Relaxed structures: P3121 IrGe4(10-10) on I4/mmm Pt2Si(100)

1 cell of IrGe4(10-10) on 2 of Pt2Si(100), with [1-210] along [001]; the film is strained by +1.2% and −4.0% in the plane and +1.3% along its normal. The learned potential PET-MAD placed the film on the substrate, for up to three pairs of terminations. DFT then relaxed up to 6 Å on each side of the interface, with the rest of the substrate held and the rest of the film rigid, and the same atoms of each slab alone.

The interface (36 Ge, 9 Ir, 24 Pt and 12 Si atoms), relaxed in r2SCAN+rVV10:
81
Lattice="0 5.9544 0 -7.8758 0 0 0 0 40.32" pbc="T T F"
Pt -3.94 1.571 6.723
Pt -0.002 1.571 6.723
Si -5.907 2.977 6.651
Si -1.97 2.977 6.651
Pt -3.94 4.379 6.728
Pt -0.002 4.379 6.728
Si -3.938 0.001 8.545
Si 0 0.001 8.545
Pt -5.907 1.473 8.665
Pt -1.969 1.473 8.665
Pt -5.908 4.484 8.667
Pt -1.97 4.484 8.667
Pt -3.938 1.482 10.606
Pt 0 1.482 10.606
Si -5.906 2.978 10.597
Si -1.968 2.978 10.597
Pt -3.938 4.475 10.605
Pt -0.001 4.475 10.605
Pt -5.908 1.492 12.588
Pt -1.977 1.489 12.569
Pt -5.907 4.463 12.562
Pt -1.96 4.452 12.576
Si -3.934 5.947 12.574
Si -0.005 5.953 12.577
Pt -3.924 1.485 14.531
Pt -0.039 1.482 14.541
Pt -3.927 4.432 14.51
Pt -7.863 4.459 14.538
Si -5.918 2.982 14.567
Si -1.962 2.967 14.601
Pt -5.892 1.433 16.443
Pt -1.992 4.446 16.542
Pt -5.845 4.551 16.534
Si -3.915 5.926 16.471
Si -0.051 5.924 16.548
Pt -2.032 1.422 16.582
Ge -5.815 2.874 18.412
Ir -0.016 1.524 18.486
Ge -1.065 3.775 18.754
Ge -6.643 5.327 18.961
Ge -2.306 0.782 19.125
Ge -3.926 2.593 19.975
Ir -2.614 4.648 20.489
Ge -4.755 5.9 20.522
Ge -7.482 1.542 20.907
Ge -6.546 3.977 21.694
Ge -1.227 3.239 21.995
Ge -1.253 0.069 22.1
Ir -5.241 1.807 22.1
Ge -3.939 3.955 22.53
Ge -3.022 1.527 23.329
Ge -5.636 5.754 23.554
Ir -0.019 4.608 23.827
Ge -6.543 2.509 24.192
Ge -2.263 3.825 24.684
Ge -0.407 0.842 24.972
Ge -3.993 5.493 25.474
Ir -2.634 1.629 25.84
Ge -4.878 2.782 26.09
Ge -7.471 4.427 26.336
Ge -6.603 0.969 27.14
Ge -1.304 0.175 27.557
Ge -1.335 2.994 27.557
Ir -5.276 4.773 27.558
Ge -3.957 0.97 27.957
Ge -3.065 4.472 28.759
Ge -5.642 2.755 29.012
Ir -0.019 1.611 29.241
Ge -6.61 5.434 29.65
Ge -2.253 0.884 30.169
Ge -0.486 3.784 30.407
Ge -3.956 2.564 30.924
Ir -2.684 4.662 31.248
Ge -5.044 5.582 31.587
Ge -7.377 1.598 31.77
Ge -1.228 0.112 32.891
Ir -5.147 1.785 32.863
Ge -6.366 3.906 32.992
Ge -1.027 3.544 33.085
Ge -3.538 0.119 33.739
Ge -3.502 3.499 33.678

The slab of I4/mmm Pt2Si(100) alone (24 Pt and 12 Si atoms), relaxed in r2SCAN+rVV10:
36
Lattice="0 5.9544 0 -7.8758 0 0 0 0 23.04" pbc="T T F"
Si -5.907 2.977 6.587
Si -1.97 2.977 6.587
Pt -3.94 1.571 6.66
Pt -0.002 1.571 6.66
Pt -3.94 4.379 6.665
Pt -0.002 4.379 6.665
Si -3.938 0.001 8.481
Si 0 0.001 8.481
Pt -5.907 1.473 8.602
Pt -1.969 1.473 8.602
Pt -5.908 4.484 8.604
Pt -1.97 4.484 8.604
Pt -3.938 1.482 10.543
Pt 0 1.482 10.543
Si -5.906 2.978 10.534
Si -1.968 2.978 10.534
Pt -3.938 4.475 10.542
Pt -0.001 4.475 10.542
Si -3.938 0.001 12.517
Si 0 0.001 12.517
Pt -5.907 1.502 12.511
Pt -1.969 1.502 12.511
Pt -5.907 4.455 12.511
Pt -1.969 4.455 12.511
Pt -3.938 1.505 14.454
Pt 0 1.505 14.454
Pt -3.938 4.452 14.455
Pt 0 4.452 14.455
Si -5.907 2.978 14.553
Si -1.969 2.978 14.553
Pt -5.907 1.367 16.372
Pt -1.969 1.367 16.372
Pt -5.907 4.588 16.373
Pt -1.969 4.588 16.373
Si -3.938 0.001 16.52
Si 0 0.001 16.52

The strained slab of P3121 IrGe4(10-10) alone (36 Ge and 9 Ir atoms), relaxed in r2SCAN+rVV10:
45
Lattice="0 5.9544 0 -7.8758 0 0 0 0 28.8" pbc="T T F"
Ge -5.924 2.93 6.54
Ir -7.82 1.442 7.015
Ge -6.519 5.306 7.259
Ge -2.18 0.649 7.53
Ge -0.751 3.654 7.529
Ge -3.984 2.557 8.17
Ge -4.629 0.023 8.809
Ir -2.595 4.557 8.857
Ge -7.453 1.406 9.36
Ge -6.629 3.956 9.96
Ge -1.256 3.165 10.433
Ge -1.322 0.039 10.498
Ir -5.262 1.803 10.461
Ge -3.993 3.936 10.829
Ge -3.074 1.509 11.71
Ge -5.625 5.729 11.884
Ir -0.025 4.614 12.185
Ge -6.549 2.515 12.55
Ge -2.268 3.831 13.042
Ge -0.413 0.848 13.33
Ge -3.998 5.499 13.832
Ir -2.639 1.635 14.197
Ge -4.883 2.788 14.448
Ge -7.477 4.433 14.693
Ge -6.608 0.975 15.498
Ge -1.309 0.181 15.915
Ge -1.34 3 15.915
Ir -5.282 4.779 15.916
Ge -3.963 0.976 16.314
Ge -3.07 4.478 17.117
Ge -5.647 2.761 17.37
Ir -0.024 1.616 17.599
Ge -6.615 5.44 18.008
Ge -2.259 0.89 18.526
Ge -0.491 3.79 18.765
Ge -3.961 2.57 19.282
Ir -2.69 4.668 19.606
Ge -5.049 5.588 19.945
Ge -7.383 1.604 20.128
Ge -1.234 0.118 21.248
Ir -5.152 1.791 21.221
Ge -6.371 3.912 21.349
Ge -1.033 3.55 21.442
Ge -3.507 3.505 22.036
Ge -3.543 0.125 22.097

The interface (36 Ge, 9 Ir, 24 Pt and 12 Si atoms), relaxed in r2SCAN+rVV10:
81
Lattice="0 5.9544 0 -7.8758 0 0 0 0 40.32" pbc="T T F"
Si -5.907 2.977 6.522
Si -1.97 2.977 6.522
Pt -3.94 1.571 6.594
Pt -0.002 1.571 6.594
Pt -3.94 4.379 6.599
Pt -0.002 4.379 6.599
Si -3.938 0.001 8.416
Si 0 0.001 8.416
Pt -5.907 1.473 8.537
Pt -1.969 1.473 8.537
Pt -5.908 4.484 8.538
Pt -1.97 4.484 8.538
Pt -3.938 1.482 10.477
Pt 0 1.482 10.477
Si -5.906 2.978 10.468
Si -1.968 2.978 10.468
Pt -3.938 4.475 10.476
Pt -0.001 4.475 10.476
Si -7.868 0.004 12.436
Si -3.945 0.005 12.441
Pt -1.986 1.495 12.449
Pt -5.907 4.457 12.418
Pt -5.897 1.496 12.46
Pt -1.958 4.466 12.459
Pt -3.932 1.52 14.445
Pt -0.011 1.503 14.395
Si -1.956 2.993 14.441
Pt -7.799 4.473 14.398
Pt -3.986 4.456 14.36
Si -5.906 2.953 14.474
Pt -2.013 4.674 16.211
Si -3.97 0.012 16.308
Si -7.825 0.021 16.351
Pt -5.905 1.416 16.468
Pt -1.949 1.592 16.465
Pt -5.847 4.38 16.527
Ge -7.672 3.091 17.618
Ge -1.34 4.724 18.524
Ir -0.209 0.948 18.654
Ge -2.604 2.048 18.825
Ge -5.051 3.864 18.918
Ge -4.138 0.248 19.865
Ge -6.675 5.494 20.174
Ge -6.707 2.371 20.284
Ir -2.826 4.068 20.31
Ge -1.523 0.343 20.796
Ge -0.599 3.771 21.537
Ge -3.23 2.097 21.788
Ir -5.456 0.967 21.994
Ge -4.118 4.819 22.373
Ge -7.695 0.155 22.849
Ge -5.847 3.152 23.169
Ge -1.582 1.833 23.668
Ir -0.223 3.923 24.034
Ge -2.467 5.076 24.285
Ge -5.06 0.767 24.53
Ge -4.192 3.263 25.334
Ir -2.865 1.112 25.753
Ge -6.769 2.469 25.751
Ge -6.8 5.288 25.751
Ge -1.546 3.264 26.151
Ge -0.657 0.774 26.968
Ge -3.238 5.054 27.207
Ir -5.484 3.925 27.468
Ge -4.132 1.825 27.833
Ge -7.762 3.161 28.301
Ge -5.893 0.152 28.671
Ge -1.61 4.83 29.174
Ir -0.26 0.971 29.48
Ge -2.494 2.081 29.778
Ge -5.063 3.803 29.939
Ge -4.184 0.307 30.674
Ge -6.862 2.468 31.092
Ir -2.929 4.119 31.223
Ge -7.005 5.558 31.358
Ge -1.593 0.277 31.787
Ge -0.707 3.781 32.491
Ir -5.492 1.034 32.644
Ge -3.322 2.128 32.676
Ge -4.668 4.767 33.116
Ge -6.407 2.958 33.824

The strained slab of P3121 IrGe4(10-10) alone (36 Ge and 9 Ir atoms), relaxed in r2SCAN+rVV10:
45
Lattice="0 5.9544 0 -7.8758 0 0 0 0 30.24" pbc="T T F"
Ge -7.096 2.85 7.061
Ge -1.018 4.684 7.775
Ir -0.255 0.965 8.182
Ge -2.398 2.04 8.271
Ge -5.063 3.8 8.378
Ge -4.137 0.275 9.118
Ge -6.604 5.481 9.531
Ir -2.807 4.086 9.589
Ge -6.8 2.41 9.775
Ge -1.525 0.268 10.202
Ge -0.673 3.762 10.954
Ge -3.206 2.08 11.091
Ir -5.455 0.972 11.365
Ge -4.097 4.832 11.695
Ge -7.709 0.168 12.211
Ge -5.831 3.17 12.553
Ge -1.593 1.848 13.039
Ir -0.234 3.939 13.404
Ge -2.478 5.092 13.655
Ge -5.071 0.782 13.901
Ge -4.203 3.279 14.705
Ir -2.876 1.128 15.123
Ge -6.78 2.484 15.122
Ge -6.811 5.304 15.122
Ge -1.557 3.28 15.521
Ge -0.668 0.79 16.338
Ge -3.249 5.07 16.578
Ir -5.495 3.941 16.839
Ge -4.143 1.841 17.203
Ge -7.773 3.176 17.672
Ge -5.904 0.168 18.042
Ge -1.621 4.845 18.544
Ir -0.271 0.987 18.851
Ge -2.505 2.097 19.149
Ge -5.074 3.818 19.309
Ge -4.195 0.323 20.044
Ge -6.873 2.483 20.463
Ir -2.94 4.134 20.594
Ge -7.016 5.574 20.729
Ge -1.605 0.292 21.158
Ge -0.718 3.797 21.861
Ir -5.503 1.05 22.014
Ge -3.333 2.144 22.046
Ge -4.679 4.782 22.486
Ge -6.418 2.974 23.195

The interface (36 Ge, 9 Ir, 24 Pt and 12 Si atoms), relaxed in r2SCAN+rVV10:
81
Lattice="0 5.9544 0 -7.8758 0 0 0 0 40.32" pbc="T T F"
Si -5.907 2.977 6.678
Si -1.97 2.977 6.678
Pt -3.94 1.571 6.75
Pt -0.002 1.571 6.75
Pt -3.94 4.379 6.755
Pt -0.002 4.379 6.755
Si -3.938 0.001 8.572
Si 0 0.001 8.572
Pt -5.907 1.473 8.692
Pt -1.969 1.473 8.692
Pt -5.908 4.484 8.694
Pt -1.97 4.484 8.694
Pt -3.938 1.482 10.633
Pt 0 1.482 10.633
Si -5.906 2.978 10.624
Si -1.968 2.978 10.624
Pt -3.938 4.475 10.632
Pt -0.001 4.475 10.632
Pt -5.901 1.481 12.611
Pt -1.971 1.479 12.591
Pt -5.905 4.445 12.61
Pt -1.965 4.457 12.593
Si -7.87 5.942 12.591
Si -3.938 5.945 12.6
Pt -0.025 1.474 14.55
Pt -3.918 4.417 14.54
Pt -3.916 1.487 14.566
Si -5.906 2.932 14.611
Si -1.965 2.97 14.593
Pt -0.011 4.443 14.563
Si -3.904 5.908 16.427
Pt -5.872 4.398 16.547
Si -0.022 5.927 16.487
Pt -5.908 1.351 16.588
Pt -1.985 4.427 16.639
Pt -1.997 1.504 16.666
Ge -0.017 2.725 17.471
Ge -0.127 5.194 18.806
Ge -5.288 5.712 18.807
Ge -2.625 1.379 19.127
Ge -2.805 4.703 19.092
Ir -6.397 3.322 19.211
Ge -4.213 2.961 20.306
Ge -6.775 1.195 20.419
Ir -1.216 0.074 20.849
Ge -7.675 3.924 21.215
Ge -1.56 2.264 21.931
Ge -3.345 5.209 21.856
Ge -5.177 0.891 22.394
Ir -3.795 2.984 22.827
Ge -6.042 4.162 23.104
Ge -0.75 5.833 23.335
Ge -7.756 2.36 24.128
Ir -6.43 0.209 24.546
Ge -2.458 1.566 24.544
Ge -2.489 4.385 24.544
Ge -5.111 2.361 24.944
Ge -4.222 5.826 25.761
Ge -6.803 4.151 26.001
Ir -1.173 3.022 26.262
Ge -7.697 0.922 26.626
Ge -3.417 2.238 27.118
Ge -1.561 5.21 27.407
Ge -5.146 3.907 27.908
Ir -3.787 0.043 28.274
Ge -6.031 1.196 28.524
Ge -0.752 2.891 28.763
Ge -7.692 5.344 29.542
Ge -2.482 1.438 29.939
Ir -6.442 3.198 29.985
Ge -2.543 4.543 29.982
Ge -5.099 5.373 30.483
Ge -4.235 2.857 31.076
Ir -1.197 0.006 31.538
Ge -6.952 1.282 31.554
Ge -7.821 3.9 32.203
Ge -1.682 2.057 32.834
Ge -3.07 5.088 32.826
Ge -5.11 0.741 33.302
Ir -3.888 2.88 33.432
Ge -5.827 4.255 33.735

The strained slab of P3121 IrGe4(10-10) alone (36 Ge and 9 Ir atoms), relaxed in r2SCAN+rVV10:
45
Lattice="0 5.9544 0 -7.8758 0 0 0 0 28.8" pbc="T T F"
Ge -0.361 1.298 6.775
Ge -0.502 4.71 6.892
Ge -5.487 5.061 7.081
Ge -2.962 5.021 7.323
Ge -2.606 1.484 7.628
Ir -6.604 2.958 7.569
Ge -4.407 2.951 8.684
Ge -6.53 0.775 8.786
Ir -1.079 5.912 9.197
Ge -7.702 3.812 9.523
Ge -3.25 5.103 10.112
Ge -1.56 2.155 10.229
Ge -5.047 0.782 10.793
Ir -3.766 2.919 11.173
Ge -6.038 4.061 11.435
Ge -0.708 5.789 11.673
Ge -7.711 2.284 12.473
Ir -6.384 0.133 12.891
Ge -2.412 1.489 12.89
Ge -2.443 4.309 12.889
Ge -5.065 2.285 13.289
Ge -4.176 5.75 14.106
Ge -6.757 4.075 14.346
Ir -1.127 2.946 14.607
Ge -7.651 0.846 14.971
Ge -3.371 2.162 15.463
Ge -1.515 5.134 15.752
Ge -5.101 3.83 16.253
Ir -3.742 5.921 16.619
Ge -5.986 1.12 16.87
Ge -0.706 2.814 17.108
Ge -7.646 5.268 17.887
Ge -2.437 1.361 18.284
Ir -6.396 3.121 18.33
Ge -2.497 4.467 18.327
Ge -5.053 5.297 18.829
Ge -4.189 2.781 19.421
Ge -6.906 1.205 19.899
Ir -1.151 5.884 19.883
Ge -7.775 3.824 20.548
Ge -1.636 1.981 21.179
Ge -3.025 5.012 21.172
Ge -5.064 0.664 21.647
Ir -3.842 2.804 21.778
Ge -5.781 4.178 22.08
